Relaxed structures from a DFT study of trifluoroacetylacetone (enol) adsorbed on bare Cu(111)

They can include metastable forms and reference structures, such as a clean host or a free molecule. Learned potentials proposed many of the starting structures, and made any amorphous part.

The free adsorbate (C5F3H5O2), relaxed in r2SCAN+rVV10:
15
C5F3H5O2
C 2.476 0.287 0.72
C 1.278 -0.339 0.079
O 1.386 -1.416 -0.541
C 0.001 0.319 0.19
C -1.076 -0.268 -0.4
O -1.025 -1.393 -1.063
C -2.469 0.326 -0.351
F -3.322 -0.519 0.245
F -2.49 1.481 0.329
F -2.926 0.565 -1.587
H 3.359 -0.319 0.538
H 2.629 1.294 0.325
H 2.312 0.392 1.794
H -0.104 1.251 0.723
H -0.03 -1.66 -1.002

A slab (C5Cu64F3H5O2), relaxed in r2SCAN+rVV10 with the first 32 atoms held:
79
Lattice="10.07 0 0 -5.035 8.7209 0 0 0 27" pbc="T T F"
Cu 0 1.454 5
Cu 2.518 1.454 5
Cu 5.035 1.454 5
Cu 7.553 1.454 5
Cu -1.259 3.634 5
Cu 1.259 3.634 5
Cu 3.776 3.634 5
Cu 6.294 3.634 5
Cu -2.518 5.814 5
Cu 0 5.814 5
Cu 2.518 5.814 5
Cu 5.035 5.814 5
Cu -3.776 7.994 5
Cu -1.259 7.994 5
Cu 1.259 7.994 5
Cu 3.776 7.994 5
Cu 1.259 0.727 7.056
Cu 3.776 0.727 7.056
Cu 6.294 0.727 7.056
Cu 8.811 0.727 7.056
Cu 0 2.907 7.056
Cu 2.518 2.907 7.056
Cu 5.035 2.907 7.056
Cu 7.553 2.907 7.056
Cu -1.259 5.087 7.056
Cu 1.259 5.087 7.056
Cu 3.776 5.087 7.056
Cu 6.294 5.087 7.056
Cu -2.518 7.267 7.056
Cu 0 7.267 7.056
Cu 2.518 7.267 7.056
Cu 5.035 7.267 7.056
Cu 2.482 0.023 9.101
Cu 4.994 0.026 9.104
Cu 7.516 0.023 9.093
Cu 10.032 0.023 9.09
Cu 1.222 2.202 9.097
Cu 3.741 2.2 9.106
Cu 6.254 2.201 9.105
Cu 8.773 2.203 9.095
Cu -0.039 4.381 9.095
Cu 2.479 4.38 9.095
Cu 4.999 4.381 9.096
Cu 7.515 4.381 9.096
Cu -1.296 6.562 9.097
Cu 1.221 6.559 9.092
Cu 3.739 6.561 9.096
Cu 6.256 6.559 9.093
Cu -0.052 1.48 11.12
Cu 2.462 1.484 11.131
Cu 7.51 1.48 11.125
Cu -1.306 3.661 11.128
Cu 1.209 3.665 11.125
Cu 3.727 3.669 11.12
Cu 6.248 3.668 11.129
Cu -2.567 5.84 11.128
Cu -0.048 5.838 11.128
Cu 2.47 5.84 11.127
Cu 4.987 5.841 11.129
Cu -3.83 8.016 11.109
Cu -1.307 8.012 11.135
Cu 1.213 8.014 11.104
Cu 3.73 8.019 11.12
Cu 4.991 1.486 11.156
H -4.323 8.293 13.628
O 5.058 1.506 13.929
H 3.469 1.764 13.884
O 2.526 1.425 14.002
F 7.413 0.295 14.151
C 2.624 0.149 14.315
C 5.03 0.31 14.279
F 1.394 7.087 14.296
C -1.179 8.257 14.431
C -3.705 8.189 14.532
H -1.119 7.213 14.701
C 1.332 8.374 14.673
H -3.575 7.134 14.759
H -4.251 8.685 15.338
F 1.46 8.406 16.015

A slab (C5Cu64F3H5O2), relaxed in r2SCAN+rVV10 with the first 32 atoms held:
79
Lattice="10.07 0 0 -5.035 8.7209 0 0 0 27" pbc="T T F"
Cu 0 1.454 5
Cu 2.518 1.454 5
Cu 5.035 1.454 5
Cu 7.553 1.454 5
Cu -1.259 3.634 5
Cu 1.259 3.634 5
Cu 3.776 3.634 5
Cu 6.294 3.634 5
Cu -2.518 5.814 5
Cu 0 5.814 5
Cu 2.518 5.814 5
Cu 5.035 5.814 5
Cu -3.776 7.994 5
Cu -1.259 7.994 5
Cu 1.259 7.994 5
Cu 3.776 7.994 5
Cu 1.259 0.727 7.056
Cu 3.776 0.727 7.056
Cu 6.294 0.727 7.056
Cu 8.811 0.727 7.056
Cu 0 2.907 7.056
Cu 2.518 2.907 7.056
Cu 5.035 2.907 7.056
Cu 7.553 2.907 7.056
Cu -1.259 5.087 7.056
Cu 1.259 5.087 7.056
Cu 3.776 5.087 7.056
Cu 6.294 5.087 7.056
Cu -2.518 7.267 7.056
Cu 0 7.267 7.056
Cu 2.518 7.267 7.056
Cu 5.035 7.267 7.056
Cu 2.482 0.019 9.106
Cu 4.995 0.021 9.115
Cu 7.515 0.019 9.094
Cu 10.032 0.022 9.094
Cu 1.221 2.202 9.092
Cu 3.739 2.203 9.099
Cu 6.254 2.202 9.096
Cu 8.777 2.202 9.089
Cu -0.036 4.38 9.09
Cu 2.479 4.383 9.095
Cu 4.997 4.383 9.097
Cu 7.517 4.383 9.094
Cu -1.298 6.568 9.103
Cu 1.225 6.564 9.093
Cu 3.74 6.562 9.096
Cu 6.255 6.563 9.1
Cu -0.047 1.482 11.126
Cu 2.463 1.486 11.12
Cu 4.987 1.49 11.132
Cu 7.513 1.482 11.107
Cu -1.304 3.659 11.119
Cu 1.211 3.66 11.126
Cu 3.726 3.667 11.127
Cu 6.248 3.665 11.121
Cu -2.569 5.837 11.124
Cu -0.04 5.837 11.102
Cu 2.473 5.841 11.128
Cu 4.985 5.842 11.132
Cu -3.833 8.022 11.129
Cu 1.222 8.016 11.134
Cu 3.731 8.021 11.128
Cu -1.314 8.02 11.162
H 7.496 2.073 13.619
H 4.225 0.761 13.846
O -1.368 7.968 13.885
O 4.984 1.413 13.97
F -1.483 5.327 14.139
C 6.042 0.701 14.298
F 0.678 5.229 14.309
C -0.318 7.406 14.259
C 0.931 8.047 14.424
C 7.269 1.492 14.525
C -0.414 5.924 14.667
H 1.805 7.483 14.709
H 8.12 0.86 14.767
H 7.098 2.218 15.323
F -0.519 5.843 16.009

A slab (C5Cu64F3H5O2), relaxed in r2SCAN+rVV10 with the first 32 atoms held:
79
Lattice="10.07 0 0 -5.035 8.7209 0 0 0 27" pbc="T T F"
Cu 0 1.454 5
Cu 2.518 1.454 5
Cu 5.035 1.454 5
Cu 7.553 1.454 5
Cu -1.259 3.634 5
Cu 1.259 3.634 5
Cu 3.776 3.634 5
Cu 6.294 3.634 5
Cu -2.518 5.814 5
Cu 0 5.814 5
Cu 2.518 5.814 5
Cu 5.035 5.814 5
Cu -3.776 7.994 5
Cu -1.259 7.994 5
Cu 1.259 7.994 5
Cu 3.776 7.994 5
Cu 1.259 0.727 7.056
Cu 3.776 0.727 7.056
Cu 6.294 0.727 7.056
Cu 8.811 0.727 7.056
Cu 0 2.907 7.056
Cu 2.518 2.907 7.056
Cu 5.035 2.907 7.056
Cu 7.553 2.907 7.056
Cu -1.259 5.087 7.056
Cu 1.259 5.087 7.056
Cu 3.776 5.087 7.056
Cu 6.294 5.087 7.056
Cu -2.518 7.267 7.056
Cu 0 7.267 7.056
Cu 2.518 7.267 7.056
Cu 5.035 7.267 7.056
Cu 2.467 0.02 9.144
Cu 4.974 0.015 9.107
Cu 7.513 0.022 9.086
Cu 10.052 0.025 9.149
Cu 1.222 2.187 9.134
Cu 3.745 2.197 9.082
Cu 6.268 2.195 9.076
Cu 8.806 2.184 9.126
Cu -0.039 4.385 9.089
Cu 2.483 4.375 9.084
Cu 5.011 4.377 9.076
Cu 7.527 4.376 9.078
Cu -1.3 6.585 9.116
Cu 1.218 6.562 9.091
Cu 3.744 6.558 9.082
Cu 6.263 6.568 9.092
Cu 5.043 1.499 11.09
Cu 7.507 1.477 11.113
Cu 2.533 1.566 11.109
Cu -1.302 3.664 11.123
Cu 1.206 3.703 11.102
Cu 3.748 3.698 11.093
Cu 6.256 3.653 11.108
Cu -2.56 5.783 11.092
Cu -0.051 5.847 11.127
Cu 2.456 5.839 11.115
Cu 4.967 5.805 11.091
Cu 1.198 8.018 11.116
Cu 3.678 7.994 11.086
Cu -3.856 7.913 11.193
Cu -1.322 8.036 11.234
Cu -0.05 1.494 11.259
C -2.056 8.571 13.099
O 2.85 1.273 13.169
O 0.32 1.1 13.265
C -3.345 7.872 13.289
H 1.885 1.454 13.392
C -4.576 8.537 13.468
H -3.285 6.846 13.636
H 3.387 8.122 13.585
F 5.193 0.051 13.964
H 4.424 6.73 14.01
F -0.811 6.831 14.121
C 4.323 7.814 14.062
C -1.027 8.16 14.138
H 4.252 8.116 15.113
F -1.438 8.475 15.386

A slab (C5Cu64F3H5O2), relaxed in r2SCAN+rVV10 with the first 32 atoms held:
79
Lattice="10.07 0 0 -5.035 8.7209 0 0 0 27" pbc="T T F"
Cu 0 1.454 5
Cu 2.518 1.454 5
Cu 5.035 1.454 5
Cu 7.553 1.454 5
Cu -1.259 3.634 5
Cu 1.259 3.634 5
Cu 3.776 3.634 5
Cu 6.294 3.634 5
Cu -2.518 5.814 5
Cu 0 5.814 5
Cu 2.518 5.814 5
Cu 5.035 5.814 5
Cu -3.776 7.994 5
Cu -1.259 7.994 5
Cu 1.259 7.994 5
Cu 3.776 7.994 5
Cu 1.259 0.727 7.056
Cu 3.776 0.727 7.056
Cu 6.294 0.727 7.056
Cu 8.811 0.727 7.056
Cu 0 2.907 7.056
Cu 2.518 2.907 7.056
Cu 5.035 2.907 7.056
Cu 7.553 2.907 7.056
Cu -1.259 5.087 7.056
Cu 1.259 5.087 7.056
Cu 3.776 5.087 7.056
Cu 6.294 5.087 7.056
Cu -2.518 7.267 7.056
Cu 0 7.267 7.056
Cu 2.518 7.267 7.056
Cu 5.035 7.267 7.056
Cu 2.479 0.021 9.084
Cu 4.998 0.011 9.117
Cu 7.502 0.005 9.11
Cu 10.051 0.004 9.109
Cu 1.214 2.204 9.08
Cu 3.747 2.199 9.079
Cu 6.269 2.199 9.08
Cu 8.774 2.191 9.078
Cu -0.04 4.393 9.098
Cu 2.483 4.386 9.089
Cu 5.009 4.381 9.084
Cu 7.524 4.395 9.107
Cu -3.776 6.564 9.138
Cu -1.286 6.554 9.149
Cu 1.214 6.564 9.117
Cu 3.745 6.561 9.089
Cu -0.053 1.481 11.113
Cu 5 1.521 11.097
Cu 7.505 1.469 11.121
Cu 2.471 1.55 11.076
Cu -1.304 3.598 11.094
Cu 1.225 3.645 11.105
Cu 6.242 3.64 11.109
Cu 3.745 3.671 11.116
Cu 2.503 5.838 11.117
Cu 4.989 5.832 11.096
Cu 3.732 8.021 11.118
Cu -1.324 8.108 11.095
Cu -2.545 5.75 11.225
Cu 0.018 5.794 11.183
Cu 1.211 8.037 11.196
Cu -3.834 8.058 11.176
O -2.433 7.9 12.866
C -0.086 6.164 13.159
C -2.571 6.665 13.341
C -1.491 5.782 13.368
O 0.251 7.532 13.394
H -0.584 8.03 13.461
H 5.361 6.787 13.566
H -1.663 4.8 13.795
F 2.142 5.668 13.833
F 0.702 4.035 13.861
C 0.844 5.365 14.044
C 6.227 6.352 14.072
H 6.076 5.278 14.186
H -3.787 6.803 15.069
F 0.613 5.598 15.352

The free adsorbate (C5F3H5O2), relaxed in r2SCAN+rVV10:
15
C5F3H5O2
C 1.64 1.964 -0.056
C 0.385 1.177 -0.122
O -0.693 1.881 -0.366
C 0.32 -0.19 0.056
C -0.942 -0.82 -0.025
O -2.014 -0.234 -0.253
C -1.042 -2.339 0.199
F 0.164 -2.923 0.315
F -1.726 -2.593 1.324
F -1.684 -2.924 -0.817
H 1.783 2.5 -0.996
H 1.556 2.717 0.73
H 2.5 1.329 0.138
H 1.215 -0.758 0.253
H -1.462 1.215 -0.38

A slab (C5Cu64F3H5O2), relaxed in rev-vdW-DF2 with the first 32 atoms held:
79
Lattice="10.204 0 0 -5.102 8.8369 0 0 0 27.3591" pbc="T T F"
Cu 0 1.473 5.066
Cu 2.551 1.473 5.066
Cu 5.102 1.473 5.066
Cu 7.653 1.473 5.066
Cu -1.276 3.682 5.066
Cu 1.276 3.682 5.066
Cu 3.826 3.682 5.066
Cu 6.378 3.682 5.066
Cu -2.551 5.891 5.066
Cu 0 5.891 5.066
Cu 2.551 5.891 5.066
Cu 5.102 5.891 5.066
Cu -3.826 8.1 5.066
Cu -1.276 8.1 5.066
Cu 1.276 8.1 5.066
Cu 3.826 8.1 5.066
Cu 1.276 0.737 7.15
Cu 3.826 0.737 7.15
Cu 6.378 0.737 7.15
Cu 8.928 0.737 7.15
Cu 0 2.946 7.15
Cu 2.551 2.946 7.15
Cu 5.102 2.946 7.15
Cu 7.653 2.946 7.15
Cu -1.276 5.155 7.15
Cu 1.276 5.155 7.15
Cu 3.826 5.155 7.15
Cu 6.378 5.155 7.15
Cu -2.551 7.364 7.15
Cu 0 7.364 7.15
Cu 2.552 7.364 7.15
Cu 5.102 7.364 7.15
Cu 2.518 0.019 9.22
Cu 5.068 0.02 9.224
Cu 7.619 0.018 9.214
Cu 10.17 0.02 9.215
Cu 1.242 2.229 9.214
Cu 3.792 2.23 9.217
Cu 6.342 2.23 9.213
Cu 8.898 2.229 9.209
Cu -0.032 4.438 9.212
Cu 2.517 4.439 9.216
Cu 5.067 4.439 9.216
Cu 7.62 4.439 9.214
Cu 1.244 6.649 9.214
Cu 3.793 6.648 9.216
Cu 6.343 6.649 9.218
Cu -1.311 6.651 9.217
Cu -0.041 1.498 11.276
Cu 2.507 1.5 11.274
Cu 5.061 1.503 11.276
Cu 7.617 1.499 11.256
Cu -1.315 3.706 11.27
Cu 1.234 3.706 11.276
Cu 3.784 3.71 11.278
Cu 6.338 3.709 11.272
Cu -2.593 5.915 11.275
Cu -0.038 5.916 11.259
Cu 2.511 5.917 11.278
Cu 5.06 5.917 11.28
Cu -3.871 8.126 11.28
Cu -1.319 8.126 11.288
Cu 1.24 8.123 11.284
Cu 3.786 8.126 11.278
H 7.615 2.207 13.851
H 4.353 0.809 14.303
O 5.106 1.503 14.372
O -1.258 8.148 14.398
F -1.242 5.467 14.466
C 6.209 0.825 14.642
F 0.937 5.457 14.654
C -0.164 7.602 14.679
C 7.431 1.653 14.791
C 1.079 8.279 14.772
H 8.312 1.043 15.024
C -0.196 6.095 15.034
H 1.993 7.735 14.998
H 7.279 2.41 15.576
F -0.31 5.954 16.381

A slab (C5Cu64F3H5O2), relaxed in vdW-DF2 with the first 32 atoms held:
79
Lattice="10.6168 0 0 -5.3084 9.1944 0 0 0 28.4661" pbc="T T F"
Cu 0 1.533 5.271
Cu 2.655 1.533 5.271
Cu 5.308 1.533 5.271
Cu 7.963 1.533 5.271
Cu -1.327 3.831 5.271
Cu 1.327 3.831 5.271
Cu 3.981 3.831 5.271
Cu 6.636 3.831 5.271
Cu -2.655 6.13 5.271
Cu 0 6.13 5.271
Cu 2.655 6.13 5.271
Cu 5.308 6.13 5.271
Cu -3.981 8.428 5.271
Cu -1.327 8.428 5.271
Cu 1.327 8.428 5.271
Cu 3.981 8.428 5.271
Cu 1.327 0.766 7.439
Cu 3.981 0.766 7.439
Cu 6.636 0.766 7.439
Cu 9.289 0.766 7.439
Cu 0 3.065 7.439
Cu 2.655 3.065 7.439
Cu 5.308 3.065 7.439
Cu 7.963 3.065 7.439
Cu -1.327 5.363 7.439
Cu 1.327 5.363 7.439
Cu 3.981 5.363 7.439
Cu 6.636 5.363 7.439
Cu -2.655 7.662 7.439
Cu 0 7.662 7.439
Cu 2.655 7.662 7.439
Cu 5.308 7.662 7.439
Cu 2.63 0.014 9.59
Cu 5.285 0.015 9.59
Cu 7.941 0.013 9.585
Cu 10.594 0.014 9.588
Cu 1.304 2.313 9.587
Cu 3.957 2.314 9.588
Cu 6.612 2.314 9.585
Cu 9.27 2.313 9.583
Cu -0.022 4.61 9.586
Cu 2.631 4.612 9.589
Cu 5.285 4.612 9.59
Cu 7.94 4.612 9.588
Cu -1.351 6.911 9.588
Cu 1.307 6.91 9.584
Cu 3.959 6.91 9.588
Cu 6.612 6.911 9.591
Cu -0.023 1.548 11.745
Cu 7.944 1.548 11.727
Cu 2.629 1.55 11.739
Cu 5.286 1.552 11.734
Cu -1.349 3.844 11.739
Cu 1.305 3.845 11.744
Cu 3.957 3.849 11.744
Cu 6.614 3.848 11.741
Cu -2.677 6.143 11.741
Cu -0.019 6.144 11.727
Cu 2.633 6.146 11.745
Cu 5.285 6.145 11.747
Cu -4.008 8.444 11.746
Cu -1.353 8.445 11.74
Cu 1.307 8.441 11.74
Cu 3.957 8.444 11.745
H 7.963 1.783 14.586
H 4.495 1.026 14.964
O -1.554 8.629 15.04
O 5.343 1.545 15.064
F 0.326 5.709 15.1
F -1.871 5.963 15.119
C -0.534 7.977 15.349
C 6.322 0.681 15.375
C 7.662 1.326 15.536
C 0.78 8.519 15.511
C -0.709 6.451 15.629
H 8.419 0.604 15.837
H 1.604 7.867 15.758
H 7.603 2.131 16.273
F -0.717 6.221 16.987

The free adsorbate (C5F3H5O2), relaxed in rev-vdW-DF2:
15
C5F3H5O2
C 1.65 1.97 -0.073
C 0.385 1.186 -0.118
O -0.702 1.896 -0.345
C 0.319 -0.188 0.06
C -0.948 -0.821 -0.005
O -2.029 -0.225 -0.217
C -1.046 -2.35 0.2
F 0.167 -2.926 0.393
F -1.809 -2.63 1.278
F -1.612 -2.935 -0.877
H 1.786 2.504 -1.025
H 1.583 2.733 0.716
H 2.516 1.327 0.113
H 1.222 -0.761 0.245
H -1.482 1.22 -0.347

The free adsorbate (C5F3H5O2), relaxed in vdW-DF2:
15
C5F3H5O2
C 1.666 1.963 -0.085
C 0.38 1.195 -0.116
O -0.698 1.959 -0.332
C 0.29 -0.173 0.059
C -0.98 -0.829 0.011
O -2.076 -0.261 -0.182
C -1.034 -2.375 0.204
F 0.2 -2.929 0.456
F -1.85 -2.701 1.252
F -1.532 -2.979 -0.919
H 1.812 2.476 -1.039
H 1.618 2.732 0.69
H 2.514 1.31 0.106
H 1.188 -0.743 0.232
H -1.499 1.357 -0.337
